Relaxed point defects in Y2Si2O7 (P21/m)

Each is one defect in a periodic cell, named by the atoms that it adds and removes. Nearby atoms may have rearranged, and its site needn't be the most stable one. Unless it was free, the lattice is the bulk crystal's, which may come from another functional.

One interstitial Cu atom (CuO84Si24Y24, charge +1), relaxed in r2SCAN:
133
Lattice="7.4035 -8.0742 -6.9528 7.4035 8.0742 -6.9528 7.712 -8.0742 6.9459" pbc="T T T"
O 14.429 -2.019 -11.729
O 12.198 -0.634 -11.068
Si 13.031 -2.011 -10.934
O 15.07 -4.677 -9.791
O 13.281 -2.023 -9.277
O 12.832 2.021 -9.123
Y 16.933 -3.966 -8.705
Y 11.802 -3.879 -8.737
Y 11.894 -0.039 -8.695
O 10.708 -1.988 -8.241
O 15.76 -2.028 -8.241
Si 9.141 -2.002 -7.875
Si 14.199 -2.025 -7.867
Si 9.14 6.043 -7.874
Cu 13.474 -6.059 -7.388
O 13.595 -3.359 -7.175
O 8.583 -3.347 -7.187
O 8.56 -0.668 -7.19
O 13.612 -0.691 -7.177
O 8.559 4.709 -7.189
O 11.286 -7.375 -6.742
O 16.327 -7.397 -6.709
O 21.343 -7.39 -6.724
O 11.285 -4.729 -6.74
O 16.327 -4.709 -6.708
O 11.26 0.687 -6.712
O 11.261 3.355 -6.712
Si 10.677 -6.052 -6.035
Si 15.788 -6.053 -6.02
Si 10.669 2.021 -6.023
O 9.118 -6.054 -5.674
O 14.188 -6.054 -5.66
O 19.193 -6.053 -5.664
O 9.104 2.021 -5.656
Y 7.957 -8.01 -5.202
Y 18.067 -8.02 -5.193
Y 7.957 -4.096 -5.202
Y 18.066 -4.086 -5.192
Y 7.958 0.062 -5.211
Y 13.005 0.082 -5.2
Y 7.956 3.98 -5.21
Y 12.951 -8.092 -5.14
Y 12.95 -4.017 -5.14
O 12.048 -10.118 -4.775
O 17.097 -10.087 -4.779
O 7.026 -2.013 -4.777
O 12.047 -1.989 -4.775
O 6.558 -6.053 -4.624
O 11.603 -6.054 -4.635
O 16.639 -6.053 -4.603
O 6.532 2.02 -4.625
O 11.585 2.021 -4.616
O 9.831 -8.718 -4.146
O 14.832 -8.727 -4.135
O 4.794 -3.398 -4.115
O 9.83 -3.389 -4.145
O 14.833 -3.381 -4.134
O 4.756 -0.663 -4.118
O 9.797 -0.638 -4.123
O 14.849 -0.645 -4.129
O 4.757 4.705 -4.117
O 9.796 4.68 -4.122
Si 10.642 -10.105 -3.983
Si 15.692 -10.092 -3.991
Si 5.627 -2.021 -3.982
Si 10.641 -2.002 -3.982
Si 15.691 -2.016 -3.991
Si 6.825 -6.053 -2.975
Si 11.843 -6.053 -2.975
Si 16.904 -6.053 -2.95
Si 6.854 2.022 -3.006
Si 11.846 2.022 -2.964
O 12.692 -12.756 -2.827
O 17.728 -12.76 -2.841
O 7.665 -7.427 -2.836
O 12.689 -7.424 -2.836
O 17.749 -7.423 -2.818
O 7.664 -4.679 -2.835
O 12.69 -4.683 -2.837
O 17.748 -4.683 -2.818
O 7.667 0.646 -2.838
O 12.691 0.651 -2.826
O 10.915 -10.095 -2.336
O 15.953 -10.083 -2.34
O 5.877 -2.008 -2.325
O 10.914 -2.011 -2.335
O 15.952 -2.025 -2.34
O 10.441 -6.053 -2.189
O 15.492 -6.054 -2.174
O 5.424 2.02 -2.192
O 10.445 2.022 -2.168
Y 14.541 -12.045 -1.758
Y 9.505 -8.138 -1.759
Y 14.545 -8.13 -1.754
Y 9.504 -3.968 -1.758
Y 14.545 -3.977 -1.754
Y 4.394 -0.155 -1.784
Y 9.531 -0.066 -1.753
Y 14.541 -0.063 -1.758
Y 4.491 -3.993 -1.743
O 13.396 -10.085 -1.304
O 3.303 -2.045 -1.287
O 8.357 -2.003 -1.288
O 13.396 -2.023 -1.304
Si 11.836 -10.085 -0.928
Si 6.796 -2.007 -0.915
Si 11.835 -2.022 -0.928
O 11.257 -11.419 -0.233
O 11.247 -8.747 -0.248
O 11.246 -3.359 -0.247
O 6.208 -3.34 -0.225
O 1.18 -0.686 -0.233
O 6.192 -0.673 -0.224
O 11.257 -0.688 -0.233
O 13.939 -12.791 0.229
O 8.892 -7.39 0.222
O 13.923 -7.391 0.227
O 8.892 -4.717 0.222
O 13.922 -4.717 0.228
Si 13.352 -14.127 0.915
Si 8.309 -6.054 0.909
Si 13.333 -6.054 0.905
O 6.745 -6.054 1.277
O 11.775 -6.054 1.289
Y 10.62 -8.012 1.727
Y 10.62 -4.096 1.728
Y 5.603 -4.115 1.752
O 9.692 -10.095 2.173
O 9.218 -6.054 2.319
O 7.448 -3.39 2.823
Si 9.472 -6.054 3.969
O 10.323 -7.423 4.11
O 8.077 -6.054 4.77

One interstitial Cu atom (CuO84Si24Y24, atomic moments summing to 0.6 μB), relaxed in r2SCAN:
133
Lattice="7.4035 -8.0742 -6.9528 7.4035 8.0742 -6.9528 7.712 -8.0742 6.9459" pbc="T T T"
O 14.432 -2.021 -11.727
O 12.175 -0.655 -11.089
Si 13.029 -2.022 -10.93
O 15.093 -4.704 -9.784
O 13.278 -2.021 -9.287
O 12.825 2.016 -9.128
Y 16.954 -4.018 -8.752
Y 11.859 -3.973 -8.72
Y 11.859 -0.071 -8.721
O 15.744 -2.021 -8.366
O 10.71 -2.021 -8.249
Si 9.152 -2.022 -7.871
Si 9.17 6.053 -7.891
Si 14.168 -2.021 -7.831
O 13.535 -3.402 -7.253
O 13.535 -0.64 -7.253
O 8.566 -3.357 -7.182
O 8.566 -0.686 -7.183
O 8.597 4.719 -7.181
O 11.273 -7.393 -6.706
O 16.311 -7.382 -6.727
O 21.354 -7.404 -6.706
O 11.248 -4.719 -6.722
O 16.316 -4.711 -6.733
O 11.248 0.676 -6.721
O 11.274 3.35 -6.707
Cu 16.019 -2.019 -6.353
Si 10.684 -6.053 -6.025
Si 15.725 -6.047 -6.039
Si 10.684 2.011 -6.026
O 19.206 -6.073 -5.658
O 14.163 -6.049 -5.669
O 9.122 -6.064 -5.644
O 9.123 2.022 -5.645
Y 7.969 -8.02 -5.203
Y 13.005 -8.003 -5.196
Y 18.035 -8.026 -5.205
Y 7.971 -4.108 -5.196
Y 13.021 -4.091 -5.212
Y 18.098 -4.149 -5.171
Y 13.022 0.047 -5.212
Y 7.972 0.065 -5.197
Y 7.969 3.977 -5.203
O 12.083 -10.097 -4.774
O 17.087 -10.096 -4.782
O 7.044 -2.021 -4.766
O 12.068 -2.022 -4.782
O 6.563 -6.052 -4.613
O 11.608 -6.045 -4.621
O 16.636 -6.043 -4.629
O 6.564 2.01 -4.613
O 11.608 2.002 -4.621
O 9.838 -8.724 -4.129
O 14.846 -8.724 -4.123
O 4.808 -3.396 -4.114
O 9.817 -3.389 -4.124
O 9.819 -0.654 -4.124
O 4.808 -0.646 -4.113
O 4.772 4.686 -4.136
O 9.838 4.68 -4.129
Si 10.68 -10.096 -3.985
Si 15.689 -10.096 -3.982
O 14.845 -3.448 -4.02
Si 5.646 -2.021 -3.969
Si 10.668 -2.022 -3.985
Si 15.645 -2.022 -4.022
O 14.844 -0.597 -4.019
Si 6.826 -6.053 -2.963
Si 16.888 -6.066 -2.973
Si 11.866 -6.04 -2.97
Si 6.826 2.011 -2.963
Si 11.866 1.997 -2.97
O 17.711 -12.741 -2.851
O 17.711 -7.45 -2.852
O 12.691 -12.769 -2.818
O 7.69 -7.413 -2.831
O 12.691 -7.423 -2.817
O 7.667 -4.679 -2.82
O 12.697 -4.672 -2.814
O 17.77 -4.719 -2.826
O 7.668 0.638 -2.821
O 12.696 0.629 -2.813
O 10.935 -10.096 -2.33
O 15.947 -10.096 -2.331
O 5.898 -2.021 -2.318
O 10.93 -2.022 -2.333
O 15.964 -2.022 -2.339
O 15.493 -6.061 -2.171
O 10.455 -6.046 -2.186
O 5.422 2.016 -2.175
O 10.456 2.003 -2.186
Y 9.55 -8.099 -1.8
Y 9.52 -3.968 -1.754
Y 9.521 -0.075 -1.754
Y 14.553 -12.059 -1.749
Y 14.552 -8.134 -1.75
Y 4.485 -3.98 -1.734
Y 14.566 -3.963 -1.746
Y 4.485 -0.062 -1.733
Y 14.565 -0.081 -1.745
O 13.399 -10.096 -1.275
O 3.336 -2.021 -1.295
O 8.37 -2.021 -1.277
O 13.404 -2.022 -1.271
Si 11.836 -10.096 -0.914
Si 6.806 -2.021 -0.908
Si 11.84 -2.022 -0.92
O 11.237 -11.426 -0.221
O 11.238 -8.766 -0.221
O 6.221 -3.358 -0.222
O 11.245 -3.355 -0.234
O 1.193 -0.688 -0.228
O 6.221 -0.685 -0.221
O 11.246 -0.688 -0.234
O 13.933 -12.802 0.232
O 8.912 -7.407 0.22
O 13.934 -7.389 0.232
O 8.908 -4.736 0.226
O 13.951 -4.713 0.246
Si 13.368 -14.143 0.925
Si 8.322 -6.071 0.914
Si 13.369 -6.049 0.925
O 6.76 -6.069 1.284
O 11.803 -6.044 1.294
Y 10.632 -4.092 1.748
Y 10.697 -7.968 1.781
Y 5.602 -4.115 1.756
O 9.786 -10.095 2.283
O 9.233 -6.075 2.324
O 7.444 -3.395 2.83
Si 9.485 -6.052 3.98
O 10.367 -7.398 4.127
O 8.09 -6.057 4.782

One interstitial C atom (CO42Si12Y12, charge +2), loosely relaxed in r2SCAN:
67
Lattice="5.0385 -8.0742 -0.0023 7.4035 0 -6.9528 7.712 0 6.9459" pbc="T T T"
Si 10.642 -6.096 -6.044
Y 12.992 -8.056 -5.261
O 7.124 -2.025 -4.651
O 11.504 -6.106 -4.602
O 9.941 -3.39 -4.17
O 9.864 -0.586 -4.223
Si 10.688 -1.946 -4.017
O 4.879 -0.67 -3.983
Si 5.749 -2.027 -3.808
Si 11.847 -6.115 -2.96
O 12.738 -7.442 -2.851
O 12.678 -4.704 -2.852
O 7.701 -7.484 -2.794
O 7.739 -4.739 -2.795
O 10.967 -1.964 -2.376
O 15.497 -5.948 -2.208
O 10.481 -6.075 -2.113
O 5.937 -2.137 -2.143
Y 9.603 -3.949 -1.888
Y 9.574 -0.006 -1.785
Y 4.507 -4.006 -1.746
Y 4.474 -0.115 -1.697
Y 14.434 -4.039 -1.559
O 8.44 -1.963 -1.582
O 3.258 -2.075 -1.347
O 13.391 -2.032 -1.289
Si 11.824 -2.003 -0.935
Si 7.032 -2.002 -0.778
O 1.084 -0.75 -0.407
O 11.218 -3.366 -0.286
O 16.226 -3.394 -0.244
O 11.268 -0.679 -0.224
O 6.265 -0.721 -0.145
O 6.366 -3.49 -0.036
O 13.971 -7.391 0.229
O 18.95 -7.416 0.21
O 8.903 -7.091 0.173
O 3.836 -4.74 0.248
O 8.517 -4.352 0.323
O 13.891 -4.704 0.378
C 7.659 -3.222 0.623
Si 13.383 -6.111 1.001
Si 8.191 -5.92 0.997
O 16.796 -6.053 1.254
O 11.813 -6.063 1.352
O 6.649 -5.993 1.377
Y 15.779 -8.011 1.786
Y 10.62 -7.939 1.752
Y 15.684 -4.107 1.791
Y 10.864 -4.037 1.805
Y 5.247 -4.124 1.879
O 7.463 -3.214 2.064
O 4.692 -1.962 2.145
O 9.799 -1.996 2.174
O 9.208 -5.823 2.299
O 14.309 -6.121 2.382
Si 8.343 -1.956 2.835
O 7.478 -0.608 2.837
O 12.614 -3.396 2.903
O 10.274 -7.377 4.046
Si 14.581 -6.107 4.028
Si 9.494 -5.962 3.954
O 10.436 -4.663 4.112
O 8.454 -2.341 4.449
O 13.177 -6.071 4.824
Y 7.081 -0.048 5.16
Si 9.392 -2.117 5.904

One interstitial C atom (CO42Si12Y12, charge +4), loosely relaxed in r2SCAN:
67
Lattice="5.0385 -8.0742 -0.0023 7.4035 0 -6.9528 7.712 0 6.9459" pbc="T T T"
Si 10.662 -6.097 -6.052
Y 7.904 0 -5.251
O 7.114 -2.036 -4.657
O 11.49 -6.13 -4.582
O 9.996 -3.372 -4.21
O 9.856 -0.54 -4.248
Si 10.69 -1.892 -4.039
O 4.861 -0.673 -4.003
Si 5.707 -2.039 -3.882
Si 11.828 -6.168 -2.931
O 12.688 -7.519 -2.803
O 7.745 -4.74 -2.768
O 12.661 -4.75 -2.827
O 10.933 -1.932 -2.395
O 15.49 -5.949 -2.219
O 5.931 -2.195 -2.201
O 10.443 -6.083 -2.113
Y 9.644 -3.958 -1.964
Y 14.662 -8.034 -1.775
Y 4.356 -0.077 -1.75
Y 14.444 -4.031 -1.557
O 3.275 -2.076 -1.324
O 8.485 -1.957 -1.308
O 13.379 -2.043 -1.332
Si 11.816 -1.999 -0.963
Si 6.95 -1.767 -1.007
O 1.095 -0.748 -0.363
O 11.183 -3.362 -0.325
O 6.207 -0.585 -0.269
O 16.245 -3.41 -0.237
O 11.284 -0.667 -0.246
O 6.679 -3.158 0.129
O 13.985 -7.368 0.221
O 18.956 -7.421 0.209
O 8.84 -7.197 0.172
O 3.911 -4.743 0.258
O 13.867 -4.669 0.375
O 8.524 -4.42 0.379
C 7.646 -3.599 0.861
Si 13.387 -6.089 0.986
Si 8.154 -6.113 1.073
O 16.814 -6.027 1.219
O 11.817 -6.071 1.34
O 6.613 -5.927 1.371
Y 15.788 -7.969 1.731
Y 10.654 -7.938 1.751
Y 10.901 -4.066 1.756
Y 15.692 -4.116 1.78
Y 5.125 -4.099 1.982
O 7.615 -3.307 2.131
O 9.837 -1.996 2.13
O 4.711 -1.929 2.143
O 9.207 -5.92 2.295
O 14.313 -6.071 2.364
O 7.488 -0.651 2.799
O 12.596 -3.415 2.874
Si 8.465 -1.895 2.91
Si 14.55 -6.084 4.012
Si 9.49 -5.984 3.955
O 15.322 -7.503 4.115
O 10.298 -7.376 4.061
O 10.375 -4.64 4.05
O 8.502 -2.301 4.485
O 13.147 -6.042 4.807
Y 12.111 -4.039 5.137
Y 7.091 -0.053 5.175
Si 9.414 -2.11 5.959

One interstitial C atom (CO42Si12Y12), loosely relaxed in r2SCAN:
67
Lattice="5.0385 -8.0742 -0.0023 7.4035 0 -6.9528 7.712 0 6.9459" pbc="T T T"
Si 10.673 -6.019 -6.056
Y 12.995 -7.974 -5.222
O 7.036 -1.989 -4.816
O 11.583 -6.007 -4.644
O 4.835 -0.574 -4.181
O 9.809 -3.371 -4.144
O 9.787 -0.633 -4.139
Si 5.634 -1.966 -4.026
Si 10.644 -1.996 -3.997
Si 11.817 -6.019 -2.979
O 12.7 -7.372 -2.855
O 7.669 -7.422 -2.832
O 7.69 -4.682 -2.831
O 12.557 -4.622 -2.711
O 5.888 -1.948 -2.382
O 10.903 -1.995 -2.348
O 10.397 -6.086 -2.212
O 15.501 -6.073 -2.131
Y 9.545 -3.978 -1.771
Y 4.476 -0.076 -1.775
Y 9.476 -0.057 -1.764
Y 14.485 -4.006 -1.675
O 3.289 -2.021 -1.328
O 8.353 -2.042 -1.298
O 13.392 -1.993 -1.321
Si 6.782 -2.058 -0.96
Si 11.827 -1.977 -0.952
O 6.143 -3.44 -0.432
O 16.243 -3.338 -0.256
O 1.146 -0.675 -0.271
O 11.258 -0.624 -0.287
O 11.242 -3.296 -0.231
O 6.21 -0.745 -0.218
O 3.812 -4.712 0.139
O 8.947 -7.392 0.205
O 13.93 -7.371 0.23
O 18.94 -7.379 0.234
O 8.92 -4.707 0.242
O 13.904 -4.698 0.28
Si 8.313 -6.069 0.879
Si 13.346 -6.055 0.95
O 6.729 -6.087 1.131
O 11.776 -6.037 1.29
O 16.829 -5.972 1.264
Y 5.514 -4.105 1.574
Y 10.657 -8.015 1.741
Y 15.774 -7.899 1.69
Y 10.66 -4.087 1.732
Y 15.656 -4.061 1.769
C 7.427 -2.977 2.238
O 4.641 -1.994 2.161
O 9.924 -1.861 2.222
O 9.174 -6.096 2.315
O 14.283 -6.027 2.333
O 12.503 -3.342 2.781
Si 8.506 -1.691 2.939
O 7.627 -0.343 2.878
O 7.363 -4.034 2.963
Si 9.458 -6.061 3.958
Si 14.542 -6.047 3.985
O 10.31 -4.686 4.045
O 10.329 -7.42 4.097
O 8.532 -2.039 4.562
O 13.137 -6.029 4.771
Y 12.153 -3.959 5.09
Y 7.128 -0.006 5.21
Si 9.439 -2.016 5.994

One interstitial C atom (CO42Si12Y12, charge -2), loosely relaxed in r2SCAN:
67
Lattice="5.0385 -8.0742 -0.0023 7.4035 0 -6.9528 7.712 0 6.9459" pbc="T T T"
Si 10.718 -5.948 -6.086
Y 12.91 -8.037 -5.218
O 7.008 -2.056 -4.864
O 11.588 -6.023 -4.656
O 4.941 -0.53 -4.326
O 9.763 -3.421 -4.143
Si 5.587 -2.003 -4.057
O 9.676 -0.706 -4.09
Si 10.583 -2.039 -4.005
Si 11.872 -6.021 -3.014
O 12.705 -7.392 -2.859
O 7.819 -7.348 -2.858
O 12.731 -4.655 -2.884
O 7.681 -4.646 -2.893
O 10.894 -2.053 -2.359
O 5.751 -1.999 -2.448
O 10.503 -6.054 -2.181
O 15.497 -6.111 -2.198
Y 9.491 -4.01 -1.78
Y 14.592 -4.004 -1.848
Y 4.603 -3.87 -1.848
Y 4.665 -0.182 -1.745
Y 9.423 -0.14 -1.73
O 3.262 -2.004 -1.381
O 13.379 -2.043 -1.326
O 8.469 -2.104 -1.058
Si 11.814 -2.032 -0.947
O 6.258 -3.545 -0.373
O 16.25 -3.358 -0.343
O 1.111 -0.711 -0.298
O 11.256 -0.661 -0.297
O 11.196 -3.335 -0.223
O 6.338 -0.842 -0.089
Si 7.195 -2.25 -0.024
O 8.941 -4.91 0.13
O 13.94 -4.745 0.129
O 8.999 -7.548 0.242
O 13.935 -7.386 0.241
O 18.971 -7.306 0.181
O 3.903 -4.631 0.182
Si 8.349 -6.209 0.89
Si 13.337 -6.034 0.906
O 6.769 -6.229 1.195
O 16.863 -5.938 1.194
O 11.773 -6.022 1.262
Y 15.826 -7.881 1.702
Y 5.683 -4.105 1.693
Y 15.628 -4.069 1.699
Y 10.449 -4.044 1.781
C 7.447 -2.567 1.812
Y 5.703 -0.019 1.806
O 4.536 -2.006 2.118
O 9.243 -6.207 2.312
O 14.305 -5.97 2.286
O 7.842 -3.908 2.411
O 9.993 -1.774 2.371
O 12.426 -3.357 2.649
Si 8.452 -1.583 2.848
O 7.801 -0.1 2.969
Si 14.586 -6.044 3.95
Si 9.497 -6.12 3.956
O 10.331 -7.497 4.139
O 10.363 -4.762 4.093
O 8.463 -2.045 4.488
O 13.209 -6.027 4.786
Y 7.154 -0.001 5.198
Si 9.417 -2.021 5.913

One interstitial C atom (CO42Si12Y12, charge -4), loosely relaxed in r2SCAN:
67
Lattice="5.0385 -8.0742 -0.0023 7.4035 0 -6.9528 7.712 0 6.9459" pbc="T T T"
Si 10.732 -6.062 -6.062
Y 13.096 -7.991 -5.151
O 6.978 -1.993 -4.834
O 11.685 -6.13 -4.73
O 9.713 -3.268 -4.091
O 9.826 -0.083 -4.089
Si 5.589 -1.971 -4.046
Si 11.245 -2.804 -3.745
C 12.186 -4.164 -3.101
O 12.469 -7.513 -2.955
Si 11.851 -5.94 -2.79
O 7.6 -7.443 -2.739
O 7.655 -4.663 -2.742
O 5.871 -1.956 -2.391
O 10.945 -1.836 -2.382
O 10.273 -6.106 -2.288
O 15.515 -5.922 -2.195
Y 14.478 -8.038 -1.989
Y 9.572 -3.971 -1.813
Y 14.196 -4.004 -1.766
Y 4.487 -3.946 -1.806
Y 4.482 -0.052 -1.839
O 3.287 -2.036 -1.354
O 8.366 -1.981 -1.353
O 12.746 -5.808 -1.284
O 13.374 -1.899 -1.241
Si 6.81 -1.969 -0.994
Si 11.79 -1.866 -0.938
O 6.228 -3.326 -0.353
O 1.167 -0.695 -0.285
O 6.209 -0.674 -0.252
O 11.205 -0.535 -0.273
O 16.298 -3.37 -0.221
O 11.222 -3.192 -0.202
O 18.928 -7.365 0.078
O 8.967 -7.385 0.177
O 13.953 -7.394 0.232
O 3.879 -4.713 0.159
O 8.972 -4.71 0.182
Si 13.126 -6.003 0.335
O 13.955 -4.585 0.369
Si 8.371 -6.053 0.844
O 6.791 -6.044 1.039
O 11.746 -6.039 1.206
O 16.88 -6.023 1.271
Y 5.697 -4.211 1.609
Y 15.558 -7.88 1.698
Y 10.657 -4.083 1.724
Y 10.526 -8.06 1.773
Y 15.651 -4.13 1.763
O 4.684 -2.043 2.043
O 9.688 -1.979 2.163
O 9.22 -5.99 2.283
O 14.362 -6.038 2.346
O 7.534 -3.466 2.718
O 12.47 -3.356 2.814
O 7.374 -0.728 2.808
O 12.387 -0.657 2.762
Si 8.283 -2.062 2.947
Si 9.484 -5.992 3.936
Si 14.535 -6.035 3.954
O 10.378 -4.646 4.043
O 10.37 -7.338 4.077
O 8.513 -2.059 4.594
O 13.118 -6.013 4.75
Y 7.203 -0.036 5.158
Si 9.434 -2.059 6.003

One interstitial C atom (CO42Si12Y12, charge -3, atomic moments summing to 0.7 μB), loosely relaxed in r2SCAN:
67
Lattice="5.0385 -8.0742 -0.0023 7.4035 0 -6.9528 7.712 0 6.9459" pbc="T T T"
Si 10.702 -5.955 -6.046
Y 12.924 -7.981 -5.192
O 7.004 -2.022 -4.843
O 11.587 -6.026 -4.633
O 9.729 -3.4 -4.098
O 9.719 -0.683 -4.098
Si 10.585 -2.04 -3.984
Si 11.879 -5.964 -3.006
O 12.75 -7.319 -2.859
O 7.658 -4.701 -2.875
O 12.727 -4.6 -2.86
O 7.728 -7.393 -2.85
O 5.716 -2.022 -2.451
O 10.912 -2.044 -2.345
O 10.486 -6.01 -2.199
O 15.552 -6.121 -2.143
Y 9.45 -3.988 -1.758
Y 14.63 -3.979 -1.777
Y 4.524 -3.898 -1.811
Y 4.547 -0.141 -1.824
Y 9.474 -0.084 -1.77
O 8.357 -2.025 -1.419
O 3.273 -2.011 -1.295
O 13.363 -2.051 -1.245
Si 11.793 -2.047 -0.915
O 6.225 -3.483 -0.484
Si 7.02 -2.03 -0.463
O 6.217 -0.582 -0.47
O 11.165 -3.362 -0.223
O 16.287 -3.352 -0.212
O 1.152 -0.685 -0.192
O 11.2 -0.704 -0.243
O 8.936 -7.499 0.218
O 13.912 -7.404 0.225
O 18.98 -7.301 0.201
O 8.894 -4.822 0.214
O 13.931 -4.752 0.2
O 3.895 -4.624 0.236
Si 8.354 -6.181 0.92
Si 13.328 -6.062 0.912
O 6.782 -6.111 1.277
O 11.77 -6.077 1.271
O 16.839 -6.003 1.255
C 7.347 -2.036 1.274
Y 15.617 -4.103 1.749
Y 5.87 -3.926 1.679
Y 5.832 -0.158 1.706
Y 15.644 -8.024 1.77
Y 10.528 -4.115 1.81
O 4.547 -2.045 2.142
O 9.233 -6.137 2.332
O 14.253 -6.049 2.313
O 9.897 -2.004 2.4
O 12.486 -3.423 2.638
O 12.528 -0.608 2.635
Si 8.276 -2.016 2.8
Si 13.29 -2.027 2.886
O 7.793 -3.67 3.039
O 7.725 -0.396 3.057
Si 9.525 -6.16 3.963
Si 14.528 -6.074 3.966
O 10.325 -7.556 4.109
O 10.425 -4.826 4.118
O 8.481 -2.021 4.65
O 13.158 -6.054 4.797
Y 7.174 -0.083 5.199
Si 9.424 -2.01 6.011

One interstitial C atom (CO42Si12Y12, charge -1, atomic moments summing to 0.6 μB), loosely relaxed in r2SCAN:
67
Lattice="5.0385 -8.0742 -0.0023 7.4035 0 -6.9528 7.712 0 6.9459" pbc="T T T"
Si 10.666 -6.008 -6.102
Y 12.935 -8.039 -5.226
O 7.042 -2.04 -4.818
O 11.545 -6.035 -4.665
O 4.934 -0.542 -4.285
O 9.822 -3.414 -4.188
O 9.732 -0.683 -4.125
Si 5.624 -1.992 -4.014
Si 10.62 -2.023 -4
Si 11.825 -6.052 -3.008
O 7.778 -7.383 -2.856
O 12.685 -7.41 -2.869
O 7.7 -4.665 -2.876
O 12.654 -4.672 -2.87
O 5.761 -2.003 -2.402
O 10.856 -2.042 -2.345
O 10.457 -6.085 -2.173
O 15.469 -6.09 -2.19
Y 4.568 -3.88 -1.869
Y 9.499 -4.007 -1.771
Y 14.528 -4.002 -1.835
Y 4.619 -0.193 -1.742
Y 9.406 -0.137 -1.73
O 3.251 -2.019 -1.352
O 13.368 -2.02 -1.372
O 8.432 -2.12 -0.989
Si 11.813 -2.012 -0.96
O 6.165 -3.556 -0.321
O 16.214 -3.36 -0.337
O 1.099 -0.708 -0.311
O 11.25 -0.652 -0.301
O 11.234 -3.334 -0.237
Si 7.11 -2.267 -0.038
O 6.288 -0.853 -0.032
O 3.836 -4.697 0.139
O 13.929 -4.74 0.149
O 8.977 -7.475 0.242
O 13.928 -7.398 0.246
O 18.936 -7.366 0.195
O 8.91 -4.816 0.183
Si 8.309 -6.143 0.89
Si 13.354 -6.043 0.914
O 6.728 -6.188 1.182
O 16.822 -5.957 1.193
O 11.784 -6.013 1.266
Y 15.838 -7.889 1.701
Y 5.466 -4.156 1.684
Y 15.632 -4.061 1.709
Y 10.678 -7.986 1.805
Y 10.594 -4.067 1.753
C 7.538 -2.639 1.824
O 4.635 -2.001 2.196
O 9.201 -6.116 2.315
O 14.303 -5.982 2.296
O 10.008 -1.795 2.338
O 7.483 -3.849 2.514
O 12.487 -3.365 2.668
Si 8.505 -1.576 2.876
O 7.748 -0.151 2.941
Si 9.465 -6.068 3.962
Si 14.583 -6.051 3.956
O 10.323 -7.434 4.12
O 10.327 -4.703 4.075
O 8.474 -2.061 4.482
O 13.195 -6.026 4.776
Y 12.175 -8.066 5.188
Si 9.401 -2.032 5.925

One interstitial C atom (CO42Si12Y12, charge +1, atomic moments summing to 0.7 μB), loosely relaxed in r2SCAN:
67
Lattice="5.0385 -8.0742 -0.0023 7.4035 0 -6.9528 7.712 0 6.9459" pbc="T T T"
Si 10.637 -6.059 -6.077
Y 13.012 -7.986 -5.228
O 7.053 -1.984 -4.783
O 11.541 -6.023 -4.663
O 9.857 -3.388 -4.181
O 4.834 -0.576 -4.155
O 9.828 -0.634 -4.171
Si 5.645 -1.962 -4.003
Si 10.669 -2.001 -4.003
Si 11.83 -6.024 -3.002
O 12.709 -7.376 -2.88
O 7.688 -4.701 -2.82
O 12.636 -4.631 -2.848
O 5.874 -1.97 -2.351
O 10.892 -2.004 -2.354
O 10.437 -6.055 -2.192
O 15.502 -6.045 -2.134
Y 4.464 -3.953 -1.856
Y 9.52 -3.968 -1.757
Y 4.465 -0.054 -1.769
Y 9.485 -0.053 -1.772
Y 14.473 -4.02 -1.622
O 3.287 -2.021 -1.317
O 8.338 -2.025 -1.283
O 13.392 -2.006 -1.349
Si 11.83 -1.989 -0.965
Si 6.769 -2.024 -0.932
O 6.136 -3.377 -0.308
O 11.26 -3.322 -0.257
O 16.229 -3.332 -0.252
O 1.135 -0.668 -0.293
O 11.264 -0.639 -0.296
O 6.197 -0.701 -0.209
O 3.799 -4.751 0.124
O 13.944 -7.374 0.221
O 18.917 -7.418 0.236
O 8.904 -7.345 0.194
O 8.892 -4.653 0.273
O 13.888 -4.697 0.297
Si 8.285 -6.027 0.89
Si 13.35 -6.072 0.955
O 6.702 -6.033 1.178
O 16.798 -5.976 1.232
O 11.779 -6.051 1.294
Y 5.344 -4.136 1.593
Y 10.6 -7.968 1.735
Y 15.792 -7.898 1.67
Y 10.709 -4.102 1.716
Y 15.656 -4.06 1.784
O 4.696 -2.008 2.185
O 9.906 -1.872 2.196
O 9.171 -6.07 2.317
O 14.28 -6.039 2.335
C 7.55 -3.057 2.269
O 12.518 -3.34 2.789
O 7.46 -4.075 2.911
O 7.586 -0.367 2.851
Si 8.54 -1.632 2.96
Si 14.536 -6.065 3.984
Si 9.465 -6.043 3.963
O 10.324 -4.67 4.047
O 15.359 -7.454 4.101
O 10.32 -7.411 4.096
O 8.534 -2.054 4.545
O 13.133 -6.033 4.776
Y 7.103 -0.003 5.209
Si 9.438 -2.017 5.998
